Relaxed surfaces of K2Zn6O7 (Pnnm)

Miller indices refer to the conventional cell with roughly a = 10.9 Å, b = 10.8 Å, c = 3.3 Å. A slab's termination, or an adsorbate's site, needn't be the most stable one. Unless it was free, the lattice is the bulk crystal's, which may come from another functional.

A (011) slab (16 K, 56 O and 48 Zn atoms), relaxed in r2SCAN:
120
Lattice="10.8844 0 0 0 11.3146 0 0 0 27.6316" pbc="T T F"
K 7.421 3.899 7.855
K 8.906 9.557 7.855
Zn 1.715 3.751 8.105
Zn 3.727 9.408 8.105
O 3.425 3.028 8.193
O 0.004 3.053 8.236
O 2.017 8.686 8.193
O 5.438 8.71 8.236
Zn 4.375 1.492 8.808
Zn 1.068 7.149 8.808
Zn 9.947 1.474 8.896
O 5.661 5.469 8.884
Zn 6.38 7.132 8.896
O 10.665 11.127 8.884
O 7.421 0.003 9.086
O 1.78 5.464 9.053
O 8.905 5.661 9.086
O 3.662 11.121 9.053
Zn 4.366 4.248 9.384
Zn 1.076 9.906 9.384
Zn 10.068 4.274 9.52
Zn 6.259 9.931 9.52
O 5.554 2.485 9.985
O 8.815 2.554 10.042
O 10.773 8.142 9.985
O 7.512 8.211 10.042
Zn 7.187 1.418 10.317
K 1.665 1.632 10.28
Zn 9.139 7.076 10.317
K 3.778 7.289 10.28
Zn 1.735 5.065 11.001
Zn 3.707 10.723 11.001
K 7.15 4.705 11.051
K 9.177 10.363 11.051
O 3.481 4.16 11.21
O 1.962 9.818 11.21
O 0.096 4.073 11.325
O 5.347 9.73 11.325
Zn 4.63 2.501 11.739
Zn 0.812 8.159 11.739
Zn 9.718 2.402 11.809
Zn 6.609 8.059 11.809
O 3.557 0.975 12.185
O 10.848 0.954 12.179
O 1.885 6.633 12.185
O 5.478 6.611 12.179
O 7.338 0.987 12.258
O 8.989 6.644 12.258
Zn 10.04 5.125 12.703
Zn 4.355 5.203 12.669
Zn 6.287 10.782 12.703
Zn 1.087 10.86 12.669
O 5.548 3.489 13.184
O 8.841 3.491 13.233
O 7.486 9.148 13.233
O 10.779 9.146 13.184
K 1.656 2.797 13.418
K 3.786 8.454 13.418
Zn 7.17 2.437 13.55
Zn 9.156 8.094 13.55
Zn 3.714 0.472 14.082
Zn 1.728 6.129 14.082
K 9.228 0.112 14.214
K 7.098 5.769 14.214
O 0.105 5.077 14.448
O 3.399 5.076 14.399
O 2.044 10.733 14.399
O 5.337 10.735 14.448
Zn 4.598 3.441 14.929
Zn 0.844 9.098 14.929
Zn 9.797 3.364 14.963
Zn 6.529 9.021 14.963
O 3.547 1.922 15.373
O 7.327 1.933 15.447
O 1.895 7.579 15.373
O 9 7.591 15.447
O 0.036 1.955 15.453
O 5.406 7.612 15.453
Zn 1.166 0.507 15.822
Zn 4.276 6.164 15.822
Zn 6.254 0.408 15.893
Zn 10.072 6.065 15.893
O 5.538 4.493 16.307
O 10.789 10.151 16.307
O 8.923 4.406 16.421
O 7.404 10.063 16.421
Zn 7.178 3.501 16.631
K 1.708 3.861 16.58
Zn 9.149 9.158 16.631
K 3.735 9.518 16.58
Zn 3.697 1.49 17.314
Zn 1.745 7.148 17.314
K 9.22 1.277 17.351
K 7.107 6.934 17.351
O 2.069 0.355 17.589
O 5.33 0.424 17.646
O 3.373 6.012 17.589
O 0.112 6.081 17.646
Zn 4.626 4.292 18.111
Zn 0.816 9.949 18.111
Zn 9.808 4.318 18.247
Zn 6.519 9.975 18.247
O 3.463 2.905 18.546
O 1.979 8.563 18.546
O 7.222 3.102 18.579
O 9.104 8.76 18.579
Zn 0.938 1.435 18.736
O 0.219 3.097 18.747
Zn 4.504 7.092 18.736
O 5.223 8.754 18.747
Zn 6.51 1.417 18.824
Zn 9.817 7.075 18.824
O 5.446 5.513 19.396
O 8.867 5.538 19.439
O 7.459 11.195 19.439
O 10.88 11.171 19.396
Zn 7.157 4.816 19.526
Zn 9.17 10.473 19.526
K 1.979 4.667 19.777
K 3.464 10.324 19.777

A (110) slab (8 K, 28 O and 24 Zn atoms), relaxed in r2SCAN:
60
Lattice="3.3122 0 0 0 15.3467 0 0 0 29.933" pbc="T T F"
Zn 1.656 1.935 7.91
Zn 1.656 13.376 7.915
O 1.656 15.329 8.177
O 0 2.595 8.348
O 0 12.719 8.358
O 1.656 5.413 8.765
K 0 7.656 8.79
O 1.656 9.897 8.768
Zn 0 4.52 8.965
Zn 0 10.79 8.971
Zn 0 15.327 9.291
Zn 1.656 5.793 10.888
Zn 1.656 9.516 10.891
O 0 4.64 11.088
O 1.656 7.655 11.089
O 0 10.669 11.091
O 0 15.329 11.088
K 1.656 2.31 11.232
K 1.656 13 11.234
Zn 0 15.33 12.989
Zn 0 4.366 13.097
Zn 0 10.943 13.101
K 0 7.652 13.208
O 0 2.403 13.409
O 0 12.906 13.408
O 1.656 5.257 13.628
O 1.656 10.05 13.631
O 1.656 15.326 14.022
Zn 1.656 2.004 14.427
Zn 1.656 13.301 14.425
Zn 1.656 5.623 15.506
Zn 1.656 9.673 15.508
O 1.656 7.648 15.911
O 1.656 2.37 16.305
O 1.656 12.924 16.302
O 0 5.224 16.524
O 0 10.068 16.525
K 0 15.321 16.725
Zn 0 3.261 16.836
Zn 0 12.031 16.832
Zn 0 7.644 16.944
K 1.656 5.317 18.701
K 1.656 9.974 18.699
O 0 2.987 18.845
O 0 7.645 18.845
O 0 12.305 18.842
O 1.656 15.319 18.844
Zn 1.656 1.834 19.045
Zn 1.656 13.457 19.042
Zn 0 7.647 20.642
Zn 0 3.107 20.968
Zn 0 12.184 20.962
K 0 15.318 21.143
O 1.656 2.214 21.168
O 1.656 13.077 21.165
O 0 5.032 21.585
O 0 10.255 21.575
O 1.656 7.645 21.756
Zn 1.656 5.692 22.023
Zn 1.656 9.598 22.018
